Relaxed crystal structures

BaMnAsF (P4/nmm), relaxed in r2SCAN:
{"group": "P4/nmm", "origin": 2, "cell": {"a": 4.267, "c": 9.605}, "sites": [["Ba", "2c", 0.25, 0.25, 0.3391], ["Mn", "2a", 0.75, 0.25, 0], ["As", "2c", 0.25, 0.25, 0.8492], ["F", "2b", 0.75, 0.25, 0.5]]}

Ba2AsF (R-3m), relaxed in r2SCAN:
{"group": "R-3m", "cell": {"a": 4.613, "c": 19.559}, "sites": [["Ba", "6c", 0, 0, 0.2433], ["As", "3a", 0, 0, 0], ["F", "3b", 0, 0, 0.5]]}

MnF2 (P42/mnm), relaxed in r2SCAN:
{"group": "P4_2/mnm", "cell": {"a": 4.868, "c": 3.293}, "sites": [["Mn", "2a", 0, 0, 0], ["F", "4f", 0.3039, 0.3039, 0]]}

MnF2 (Fm-3m), relaxed in r2SCAN:
{"group": "Fm-3m", "cell": {"a": 5.158}, "sites": [["Mn", "4a", 0, 0, 0], ["F", "8c", 0.25, 0.25, 0.25]]}

MnAs2 (I212121), relaxed in r2SCAN:
{"group": "I2_12_12_1", "cell": {"a": 4.454, "b": 7.327, "c": 8.217}, "sites": [["Mn", "4a", 0.1059, 0, 0.25], ["As", "4b", 0.25, 0.5325, 0], ["As", "4c", 0, 0.25, 0.6841]]}

BaMnF6 (R-3m), relaxed in r2SCAN:
{"group": "R-3m", "cell": {"a": 7.346, "c": 7.063}, "sites": [["Mn", "3a", 0, 0, 0], ["Ba", "3b", 0, 0, 0.5], ["F", "18h", 0.1139, 0.8861, 0.1531]]}

Mn2AsF (I212121), relaxed in r2SCAN:
{"group": "I2_12_12_1", "cell": {"a": 3.754, "b": 5.877, "c": 12.164}, "sites": [["Mn", "4a", 0.0104, 0, 0.25], ["Mn", "4b", 0.25, 0.4793, 0], ["As", "4c", 0, 0.25, 0.8417], ["F", "4c", 0, 0.25, 0.4169]]}
